Relaxed structures: Pm-3m LaAlO3(110) on Fm-3m LiI(110)

4 cells of LaAlO3(110) on 3 of LiI(110), with [001] along [1-1-2]; the film is strained by −3.1% and −3.1% in the plane and +1.8% along its normal. The learned potential PET-MAD placed the film on the substrate, for up to three pairs of terminations. DFT then relaxed up to 6 Å on each side of the interface, with the rest of the substrate held and the rest of the film rigid, and the same atoms of each slab alone.

The interface (28 Al, 27 I, 28 La, 27 Li and 84 O atoms), relaxed in r2SCAN+rVV10:
194
Lattice="4.2215 5.9701 0 -8.443 5.9701 0 0 0 51.2" pbc="T T F"
I -4.214 2.985 6.755
I 0.007 2.985 6.755
I -4.214 8.955 6.755
Li 0.002 0.009 7.183
Li -4.22 5.979 7.183
Li 0.002 5.98 7.183
Li -2.101 2.995 8.679
Li -6.322 8.965 8.679
Li -2.101 8.965 8.679
I -6.33 5.973 8.964
I -2.108 5.973 8.964
I 2.113 5.973 8.964
I -0.002 2.979 11.008
I -4.223 8.949 11.008
I -0.002 8.949 11.008
Li 0.001 0.003 11.095
Li -4.221 5.973 11.095
Li 0.001 5.973 11.095
Li -2.111 2.985 13.093
Li 2.111 2.985 13.093
I -6.332 5.97 13.093
I -2.111 5.97 13.093
I 2.111 5.97 13.093
Li -2.111 8.955 13.093
Li 0 0 15.204
I -4.221 2.985 15.204
I 0 2.985 15.204
Li -4.221 5.97 15.204
Li 0 5.97 15.204
I -4.221 8.955 15.204
Li -2.111 2.985 17.315
Li 2.111 2.985 17.315
I -6.332 5.97 17.315
I -2.111 5.97 17.315
I 2.111 5.97 17.315
Li -2.111 8.955 17.315
I -4.203 8.973 19.324
I 0.014 3.018 19.351
Li -4.194 5.982 19.508
Li 4.088 6.012 19.476
I -0.016 8.905 19.51
Li 0.007 5.944 19.605
Li -1.937 2.874 21.337
Li 2.202 3.132 21.317
Li -2.137 9.331 21.279
I -6.491 6.178 21.358
I -2.086 5.754 21.524
I 2.094 5.962 21.692
I -3.933 8.76 23.29
I -0.058 2.776 23.939
Li -4.035 11.364 24.084
Li -2.089 5.013 24.18
Li -6.007 7.447 24.227
I -4.901 4.52 24.333
O -1.599 5.051 25.938
O -3.673 11.159 25.899
O -5.741 7.893 26.002
O 0.748 7.965 26.063
O 2.398 4.489 26.803
O -1.822 7.517 26.795
La -3.791 8.934 26.761
La 0.391 5.912 26.927
La -1.686 2.948 27.045
Al -0.51 8.793 27.135
O 0.329 1.501 27.18
Al 1.604 2.849 27.162
Al 3.664 5.829 27.176
La -5.929 5.882 27.152
Al -2.623 5.873 27.188
O -3.813 4.443 27.297
O 2.445 6.602 28.335
O -3.788 6.777 28.306
O -1.785 9.588 28.312
O 0.459 3.759 28.356
O -3.89 11.069 28.539
O -1.624 5.318 28.56
O 0.279 8.07 28.596
O -5.896 8.26 28.573
O -1.686 2.927 29.693
O -5.897 5.899 29.714
La 0.426 1.437 29.846
La -3.782 4.4 29.849
Al -0.601 4.428 29.808
Al -4.825 7.415 29.8
Al 1.476 7.376 29.805
Al -2.744 10.355 29.802
La 2.534 4.412 29.858
La -1.694 7.417 29.86
O 0.484 5.87 29.973
O -3.76 8.869 29.969
O 0.424 3.6 31.149
O -3.794 6.59 31.142
O 2.604 6.682 31.144
O -1.622 9.657 31.142
O -1.671 5.113 31.212
O -5.894 8.097 31.215
O 0.482 8.15 31.223
O -3.746 11.139 31.207
O 0.435 1.425 32.547
La -1.676 2.918 32.548
Al 1.489 2.918 32.547
O -3.786 4.41 32.547
O 2.546 4.41 32.547
La -5.897 5.903 32.548
Al -2.732 5.903 32.547
La 0.435 5.903 32.548
Al 3.6 5.903 32.547
O -1.675 7.395 32.547
La -3.786 8.888 32.548
Al -0.621 8.888 32.547
O 0.435 3.664 33.906
O -1.677 5.157 33.904
O -3.787 6.65 33.906
O 2.546 6.65 33.906
O -5.899 8.142 33.904
O 0.434 8.142 33.904
O -1.676 9.635 33.906
O -3.788 11.127 33.904
La 0.435 1.425 35.263
O -1.676 2.917 35.263
La -3.786 4.411 35.263
Al -0.622 4.411 35.263
La 2.546 4.411 35.263
O -5.897 5.903 35.263
O 0.435 5.903 35.263
Al -4.843 7.396 35.263
La -1.676 7.396 35.263
Al 1.489 7.396 35.263
O -3.786 8.888 35.263
Al -2.732 10.381 35.263
O 0.434 3.665 36.62
O -1.676 5.157 36.622
O -3.788 6.65 36.62
O 2.545 6.65 36.62
O -5.897 8.142 36.622
O 0.435 8.142 36.622
O -1.677 9.635 36.62
O -3.787 11.127 36.622
O 0.435 1.425 37.979
La -1.676 2.918 37.979
Al 1.489 2.918 37.979
O -3.786 4.41 37.979
O 2.546 4.41 37.979
La -5.897 5.903 37.979
Al -2.732 5.903 37.979
La 0.435 5.903 37.979
Al 3.6 5.903 37.979
O -1.675 7.395 37.979
La -3.786 8.888 37.979
Al -0.621 8.888 37.979
O -1.65 5.138 39.294
O -5.871 8.123 39.294
O 0.461 8.123 39.294
O -3.761 11.108 39.294
O 0.455 3.651 39.357
O -3.767 6.636 39.357
O 2.566 6.636 39.357
O -1.656 9.621 39.357
La 0.425 1.436 40.66
O -1.664 2.909 40.69
La -3.797 4.421 40.66
Al -0.613 4.405 40.701
La 2.535 4.421 40.66
O -5.886 5.894 40.69
O 0.447 5.894 40.69
Al -4.835 7.39 40.701
La -1.686 7.406 40.66
Al 1.498 7.39 40.701
O -3.775 8.879 40.69
Al -2.724 10.375 40.701
O -1.736 5.199 41.929
O -5.957 8.184 41.929
O 0.375 8.185 41.929
O -3.847 11.169 41.929
O 0.424 3.671 42.139
O -3.797 6.656 42.139
O 2.535 6.656 42.139
O -1.687 9.642 42.139
Al 1.607 2.836 43.376
Al -2.614 5.821 43.376
Al 3.718 5.821 43.376
Al -0.504 8.806 43.376
La -1.711 2.944 43.461
La -5.932 5.929 43.461
La 0.4 5.929 43.461
La -3.821 8.914 43.461
O 0.289 1.529 43.621
O -3.932 4.514 43.621
O 2.4 4.514 43.621
O -1.821 7.499 43.621
O -1.413 4.968 44.476
O -5.634 7.953 44.476
O 0.698 7.953 44.476
O -3.523 10.938 44.476

The strained slab of Pm-3m LaAlO3(110) alone (28 Al, 28 La and 84 O atoms), relaxed in r2SCAN+rVV10:
140
Lattice="4.2215 5.9701 0 -8.443 5.9701 0 0 0 32" pbc="T T F"
O -1.423 4.977 6.776
O -5.645 7.962 6.776
O 0.687 7.962 6.776
O -3.534 10.947 6.776
O 0.291 1.526 7.643
O -3.931 4.511 7.643
O 2.401 4.511 7.643
O -1.82 7.497 7.643
La -1.704 2.937 7.755
La -5.925 5.922 7.755
La 0.407 5.922 7.755
La -3.815 8.907 7.755
Al 1.609 2.833 7.877
Al -2.613 5.818 7.877
Al 3.72 5.818 7.877
Al -0.502 8.803 7.877
O 0.421 3.673 9.097
O -3.8 6.658 9.097
O 2.532 6.658 9.097
O -1.69 9.643 9.097
O -1.74 5.201 9.324
O -5.961 8.186 9.324
O 0.371 8.186 9.324
O -3.851 11.171 9.324
Al -0.614 4.405 10.549
Al -4.836 7.391 10.549
Al 1.497 7.391 10.549
Al -2.725 10.376 10.549
La 0.425 1.432 10.584
O -1.663 2.908 10.557
La -3.797 4.417 10.584
La 2.535 4.417 10.584
O -5.884 5.893 10.557
O 0.448 5.893 10.557
La -1.686 7.402 10.584
O -3.773 8.878 10.557
O 0.458 3.647 11.892
O -3.764 6.632 11.892
O 2.568 6.632 11.892
O -1.653 9.617 11.892
O -1.648 5.136 11.962
O -5.869 8.121 11.962
O 0.463 8.121 11.962
O -3.758 11.106 11.962
O 0.435 1.424 13.284
La -1.676 2.917 13.284
Al 1.489 2.917 13.284
O -3.786 4.409 13.284
O 2.546 4.409 13.284
La -5.897 5.902 13.284
Al -2.732 5.902 13.284
La 0.435 5.902 13.284
Al 3.6 5.902 13.284
O -1.675 7.394 13.284
La -3.786 8.887 13.284
Al -0.621 8.887 13.284
O 0.435 3.664 14.643
O -1.677 5.156 14.641
O -3.786 6.649 14.643
O 2.546 6.649 14.643
O -5.899 8.141 14.641
O 0.434 8.141 14.641
O -1.676 9.634 14.643
O -3.788 11.126 14.641
La 0.435 1.425 16
O -1.675 2.917 15.999
La -3.786 4.41 16
Al -0.621 4.41 15.999
La 2.546 4.41 16
O -5.897 5.902 15.999
O 0.435 5.902 15.999
Al -4.843 7.395 15.999
La -1.676 7.395 16
Al 1.489 7.395 15.999
O -3.786 8.887 15.999
Al -2.732 10.38 15.999
O 0.434 3.664 17.357
O -1.676 5.156 17.359
O -3.788 6.649 17.357
O 2.545 6.649 17.357
O -5.897 8.141 17.359
O 0.435 8.141 17.359
O -1.677 9.634 17.357
O -3.786 11.126 17.359
O 0.435 1.424 18.715
La -1.676 2.917 18.716
Al 1.489 2.917 18.715
O -3.786 4.409 18.715
O 2.546 4.409 18.715
La -5.897 5.902 18.716
Al -2.732 5.902 18.715
La 0.435 5.902 18.716
Al 3.6 5.902 18.715
O -1.675 7.394 18.715
La -3.786 8.887 18.716
Al -0.621 8.887 18.715
O -1.65 5.137 20.031
O -5.871 8.122 20.031
O 0.461 8.122 20.031
O -3.76 11.107 20.031
O 0.455 3.65 20.094
O -3.767 6.635 20.094
O 2.566 6.635 20.094
O -1.656 9.62 20.094
La 0.425 1.435 21.397
O -1.664 2.908 21.426
La -3.797 4.42 21.397
Al -0.613 4.404 21.438
La 2.535 4.42 21.397
O -5.885 5.893 21.426
O 0.447 5.893 21.426
Al -4.835 7.389 21.438
La -1.686 7.405 21.397
Al 1.498 7.389 21.438
O -3.775 8.878 21.426
Al -2.724 10.374 21.438
O -1.736 5.199 22.666
O -5.957 8.184 22.666
O 0.375 8.184 22.666
O -3.847 11.169 22.666
O 0.424 3.671 22.875
O -3.797 6.655 22.875
O 2.535 6.656 22.875
O -1.686 9.641 22.875
Al 1.607 2.835 24.113
Al -2.614 5.82 24.113
Al 3.718 5.82 24.113
Al -0.504 8.805 24.113
La -1.711 2.943 24.197
La -5.932 5.928 24.197
La 0.4 5.928 24.197
La -3.821 8.914 24.197
O 0.289 1.528 24.358
O -3.932 4.513 24.358
O 2.4 4.513 24.358
O -1.821 7.498 24.358
O -1.412 4.967 25.212
O -5.634 7.952 25.212
O 0.698 7.952 25.212
O -3.523 10.937 25.212
